Relaxed structures from a DFT study of butanal adsorbed on amorphous SiO2 with 2.1 OSiMe3 and 2.1 OH per nm²

They can include metastable forms and reference structures, such as a clean host or a free molecule. Learned potentials proposed many of the starting structures, and made any amorphous part.

A slab (C13H44O61Si32), relaxed in r2SCAN+rVV10 with the first 34 atoms held:
150
Lattice="12.0481 0 0 -0.1842 12.0409 0 0 0 35" pbc="T T F"
H 6.495 8.504 5
H 1.397 2.37 5.221
H 5.891 4.253 5.189
H 11.44 11.547 5.236
O 0.269 11.591 5.618
O 0.771 2.226 5.933
O 8.161 3.645 6.092
H 10.633 4.226 6.212
Si 6.606 3.958 6.436
Si 6.571 8.685 6.449
Si 0.771 0.764 6.654
O 7.192 10.182 6.744
H 2.94 4.14 6.884
Si 9.444 3.98 7.027
O 5.941 2.668 7.147
O 7.549 7.546 7.092
O 5.076 8.57 7.086
O 2.237 0.405 7.21
O 6.488 5.182 7.481
O 9.145 0.083 7.704
O 11.695 0.874 7.784
O 9.067 5.368 7.81
O 3.884 10.753 7.875
O 9.703 2.679 7.951
Si 7.654 6.183 7.968
Si 7.948 10.878 8
Si 3.326 0.06 8.346
Si 10.2 1.178 8.301
Si 4.285 9.267 8.312
O 8.806 9.659 8.647
O 2.967 8.441 8.835
O 6.863 11.426 9.101
O 5.329 9.28 9.562
O 2.308 11.819 9.685
Si 3.016 4.298 8.332
O 3.026 5.895 8.454
O 4.474 1.161 8.661
Si 5.366 2.513 8.667
O 4.384 3.742 8.991
O 1.804 3.612 9.165
O 7.322 6.44 9.529
Si 2.855 7.018 9.571
O 6.537 2.612 9.803
O 10.338 1.093 9.907
Si 9.205 9.472 10.208
O 1.412 6.78 10.272
O 10.686 10.026 10.45
O 11.739 3.253 10.573
O 4.142 7.024 10.574
Si 1.307 3.322 10.684
O 9.015 7.964 10.724
Si 7.103 11.474 10.701
O 9.045 3.16 10.797
Si 10.459 2.346 10.942
Si 4.97 8.394 10.911
Si 7.608 2.427 11.009
Si 7.673 7.077 10.968
Si 2.015 0.302 11.136
O 7.939 0.847 11.077
O 8.18 10.351 11.102
O 1.99 1.935 11.22
O 0.32 11.849 11.357
O 6.413 7.981 11.506
O 1.69 4.584 11.659
Si 1.161 6.132 11.746
O 5.85 11.263 11.7
O 3.965 9.247 11.846
Si 11.418 10.62 11.761
O 7.976 6 12.117
O 11.697 6.171 12.33
O 0.268 9.382 12.278
O 2.765 11.63 12.26
O 10.724 1.815 12.438
O 7.101 2.761 12.515
O 1.939 7.201 12.711
O 10.315 11.232 12.807
Si 3.36 10.275 12.941
Si 1.141 8.5 13.323
H 7.959 10.232 13.335
Si 5.95 11.214 13.346
Si 10.291 0.677 13.496
H 4.33 3.196 13.737
Si 8.317 6.204 13.71
Si 7.345 1.829 13.842
O 9.714 7.033 13.82
O 7.136 10.221 13.839
O 6.217 0.682 13.886
O 8.752 1.028 13.887
H 5.155 4.756 13.881
Si 11.255 6.58 13.87
O 2.263 9.522 13.87
O 4.564 10.656 13.935
H 6.968 7.938 14.231
C 4.622 3.981 14.44
O 8.621 4.807 14.421
O 0.073 7.889 14.363
O 7.127 7.014 14.455
H 7.967 4.163 14.735
O 11.189 0.713 14.819
H 3.708 4.436 14.827
O 11.603 5.362 14.839
O 7.107 2.758 15.143
H 2.533 6.331 15.17
H 10.455 9.671 15.235
H 0.347 2.576 15.629
H 1.829 3.517 15.614
Si 5.661 3.314 15.831
H 9.002 10.526 15.775
H 1.207 10.852 15.859
H 4.533 1.116 15.989
H 2.356 7.863 16.028
C 10.047 10.314 16.018
C 2.768 6.856 16.097
C 0.915 3.325 16.181
H 3.855 6.931 16.178
Si 11.034 11.875 16.243
Si 11.959 4.872 16.373
H 6.589 5.508 16.504
C 0.768 11.504 16.618
H 1.548 0.378 16.659
C 4.828 1.896 16.694
H 9.72 3.939 16.779
H 10.053 9.734 16.945
C 6.166 4.644 17.021
H 1.201 2.9 17.147
H 3.927 2.246 17.204
O 0.764 6.019 17.173
H 9.426 1.183 17.269
C 10.364 4.661 17.284
H 2.612 5.111 17.33
H 9.826 5.612 17.318
C 2.187 6.126 17.294
H 5.482 1.446 17.445
C 10.437 0.888 17.562
H 5.299 4.989 17.591
H 0.861 10.996 17.581
H 6.907 4.274 17.735
H 11.008 1.798 17.75
H 2.536 8.879 18.019
H 10.528 4.33 18.311
H 0.941 8.275 18.428
H 10.363 0.337 18.503
C 2.493 6.808 18.622
C 1.994 8.245 18.726
H 3.577 6.78 18.784
H 2.039 6.209 19.418
C 2.157 8.806 20.132
H 1.815 9.841 20.193
H 3.204 8.785 20.445
H 1.585 8.222 20.856

A slab (C9H36O60Si32), relaxed in r2SCAN+rVV10 with the first 34 atoms held:
137
Lattice="12.0481 0 0 -0.1842 12.0409 0 0 0 31" pbc="T T F"
H 6.495 8.504 5
H 1.397 2.37 5.221
H 5.891 4.253 5.189
H 11.44 11.547 5.236
O 0.269 11.591 5.618
O 0.771 2.226 5.933
O 8.161 3.645 6.092
H 10.633 4.226 6.212
Si 6.606 3.958 6.436
Si 6.571 8.685 6.449
Si 0.771 0.764 6.654
O 7.192 10.182 6.744
H 2.94 4.14 6.884
Si 9.444 3.98 7.027
O 5.941 2.668 7.147
O 7.549 7.546 7.092
O 5.076 8.57 7.086
O 2.237 0.405 7.21
O 6.488 5.182 7.481
O 9.145 0.083 7.704
O 11.695 0.874 7.784
O 9.067 5.368 7.81
O 3.884 10.753 7.875
O 9.703 2.679 7.951
Si 7.654 6.183 7.968
Si 7.948 10.878 8
Si 3.326 0.06 8.346
Si 10.2 1.178 8.301
Si 4.285 9.267 8.312
O 8.806 9.659 8.647
O 2.967 8.441 8.835
O 6.863 11.426 9.101
O 5.329 9.28 9.562
O 2.308 11.819 9.685
Si 3.015 4.294 8.331
O 3.026 5.891 8.456
O 4.472 1.161 8.658
Si 5.365 2.512 8.665
O 4.382 3.74 8.991
O 1.801 3.605 9.158
O 7.301 6.467 9.514
Si 2.861 7.018 9.568
O 6.54 2.614 9.789
O 10.342 1.099 9.907
Si 9.188 9.476 10.216
O 1.417 6.785 10.273
O 10.669 10.018 10.481
O 11.733 3.27 10.566
O 4.141 7.029 10.578
Si 1.301 3.316 10.675
O 9.003 7.966 10.739
Si 7.091 11.492 10.704
O 9.037 3.165 10.786
Si 10.452 2.359 10.936
Si 4.975 8.396 10.918
Si 7.595 2.44 11.011
Si 7.667 7.069 10.957
Si 2.002 0.291 11.135
O 7.938 0.86 11.077
O 8.155 10.351 11.104
O 1.97 1.925 11.217
O 0.311 11.831 11.355
O 6.408 7.95 11.53
O 1.704 4.577 11.649
Si 1.179 6.122 11.737
O 5.832 11.297 11.697
Si 11.393 10.629 11.79
O 3.982 9.244 11.869
O 7.988 5.914 12.019
O 11.709 6.142 12.317
O 0.22 9.385 12.346
O 2.741 11.612 12.261
O 10.738 1.832 12.43
O 7.053 2.805 12.491
O 1.931 7.196 12.718
O 10.296 11.263 12.825
Si 3.366 10.279 12.955
Si 1.135 8.491 13.341
H 7.912 10.252 13.279
Si 5.939 11.299 13.351
Si 10.258 0.718 13.494
Si 8.502 5.765 13.549
O 9.098 4.272 13.744
O 9.694 6.851 13.837
O 6.19 0.771 13.865
O 8.729 1.094 13.863
Si 7.329 1.927 13.857
Si 11.273 6.525 13.855
O 2.271 9.501 13.88
O 7.146 10.347 13.856
O 4.556 10.711 13.938
H 4.052 3.356 14.232
H 9.922 4.211 14.243
H 5.112 4.769 14.158
O 0.074 7.826 14.379
H 6.813 6.876 14.49
O 7.282 6.042 14.579
O 11.151 0.773 14.827
C 4.58 4.099 14.835
O 11.583 5.267 14.812
O 7.113 2.795 15.181
H 10.505 9.691 15.23
H 3.829 4.691 15.366
H 9.022 10.524 15.71
H 0.452 2.609 15.817
H 1.214 10.973 15.812
H 1.883 3.629 15.944
H 4.595 1.097 16.046
Si 5.763 3.287 16.028
C 10.061 10.334 15.993
Si 11.014 11.915 16.234
C 0.917 3.406 16.401
Si 11.884 4.912 16.419
C 0.755 11.573 16.601
H 1.516 0.456 16.692
H 9.669 3.807 16.686
H 1.633 6.589 16.718
C 4.952 1.797 16.803
H 6.847 5.313 16.93
H 10.045 9.767 16.929
H 9.601 5.51 17.13
C 10.217 4.608 17.189
C 0.69 6.356 17.22
H 0.074 7.257 17.195
H 9.377 1.166 17.283
H 4.094 2.105 17.408
H 1.103 3.028 17.41
C 6.357 4.439 17.359
H 5.642 1.261 17.459
H 0.862 11.02 17.538
C 10.393 0.884 17.575
H 10.947 1.799 17.786
H 7.072 3.933 18.013
H 5.523 4.778 17.978
H 10.301 4.336 18.244
H 0.916 6.13 18.265
H 10.326 0.31 18.503

A slab (C9H36O60Si32), relaxed in r2SCAN+rVV10 with the first 34 atoms held:
137
Lattice="12.0481 0 0 -0.1842 12.0409 0 0 0 31" pbc="T T F"
H 6.495 8.504 5
H 1.397 2.37 5.221
H 5.891 4.253 5.189
H 11.44 11.547 5.236
O 0.269 11.591 5.618
O 0.771 2.226 5.933
O 8.161 3.645 6.092
H 10.633 4.226 6.212
Si 6.606 3.958 6.436
Si 6.571 8.685 6.449
Si 0.771 0.764 6.654
O 7.192 10.182 6.744
H 2.94 4.14 6.884
Si 9.444 3.98 7.027
O 5.941 2.668 7.147
O 7.549 7.546 7.092
O 5.076 8.57 7.086
O 2.237 0.405 7.21
O 6.488 5.182 7.481
O 9.145 0.083 7.704
O 11.695 0.874 7.784
O 9.067 5.368 7.81
O 3.884 10.753 7.875
O 9.703 2.679 7.951
Si 7.654 6.183 7.968
Si 7.948 10.878 8
Si 3.326 0.06 8.346
Si 10.2 1.178 8.301
Si 4.285 9.267 8.312
O 8.806 9.659 8.647
O 2.967 8.441 8.835
O 6.863 11.426 9.101
O 5.329 9.28 9.562
O 2.308 11.819 9.685
Si 3.012 4.296 8.331
O 3.026 5.892 8.45
O 4.475 1.16 8.661
Si 5.364 2.514 8.665
O 4.378 3.74 8.992
O 1.799 3.608 9.163
O 7.319 6.44 9.529
Si 2.86 7.016 9.567
O 6.541 2.626 9.792
O 10.338 1.092 9.907
Si 9.204 9.472 10.21
O 1.418 6.781 10.268
O 10.687 10.017 10.46
O 11.738 3.247 10.581
O 4.147 7.022 10.569
Si 1.305 3.315 10.683
O 9.008 7.966 10.724
Si 7.101 11.478 10.701
O 9.047 3.159 10.815
Si 10.459 2.338 10.95
Si 4.968 8.394 10.91
Si 7.602 2.433 11.004
Si 7.667 7.077 10.967
Si 2.015 0.294 11.139
O 7.932 0.854 11.059
O 8.182 10.358 11.105
O 1.986 1.928 11.221
O 0.324 11.832 11.36
O 6.413 7.987 11.506
O 1.692 4.581 11.654
Si 1.166 6.13 11.737
O 5.851 11.272 11.706
O 3.961 9.243 11.844
Si 11.426 10.603 11.771
O 7.964 6 12.117
O 11.697 6.183 12.302
O 0.273 9.361 12.285
O 2.764 11.621 12.264
O 10.732 1.797 12.443
O 7.071 2.764 12.503
O 1.952 7.182 12.714
O 10.335 11.214 12.828
Si 3.358 10.266 12.946
Si 1.153 8.481 13.327
H 7.942 10.246 13.3
Si 5.94 11.227 13.353
Si 10.262 0.661 13.489
Si 8.316 6.23 13.706
O 8.704 0.985 13.803
Si 7.321 1.825 13.823
Si 11.243 6.575 13.845
O 9.714 7.062 13.785
O 7.144 10.253 13.845
O 6.173 0.698 13.896
O 2.267 9.507 13.878
O 4.564 10.645 13.938
H 4.424 3.576 13.988
H 6.98 7.98 14.222
H 1.869 3.581 14.254
H 5.329 5.067 14.306
O 8.63 4.85 14.44
O 7.135 7.055 14.447
O 0.095 7.851 14.367
H 7.999 4.157 14.687
C 4.781 4.245 14.775
O 11.522 5.343 14.81
O 11.072 0.727 14.868
H 0.621 2.488 14.863
O 7.174 2.753 15.13
C 1.341 3.255 15.154
H 3.906 4.675 15.266
H 9.584 9.999 15.553
H 2.315 6.356 15.689
H 11.322 9.758 15.712
H 2.075 2.791 15.818
Si 5.853 3.352 16
Si 0.479 4.695 15.953
H 4.557 1.243 16.051
C 10.456 10.237 16.169
Si 10.856 0.031 16.372
C 1.697 5.991 16.513
H 8.425 0.329 16.653
H 1.228 0.042 16.831
C 4.986 1.915 16.797
H 7.058 5.364 16.765
H 1.183 6.853 16.945
H 10.693 3.46 17.033
C 9.312 0.733 17.147
H 9.259 1.821 17.081
H 10.297 9.767 17.144
C 0.341 0.426 17.342
C 6.584 4.509 17.252
H 2.368 5.585 17.276
H 5.677 1.336 17.415
H 4.177 2.266 17.444
C 11.435 4.186 17.37
H 0.467 1.502 17.47
H 10.896 5.053 17.76
H 7.334 4.005 17.866
H 5.808 4.894 17.918
H 9.256 0.456 18.203
H -0.05 3.743 18.194
H 0.119 12.011 18.335
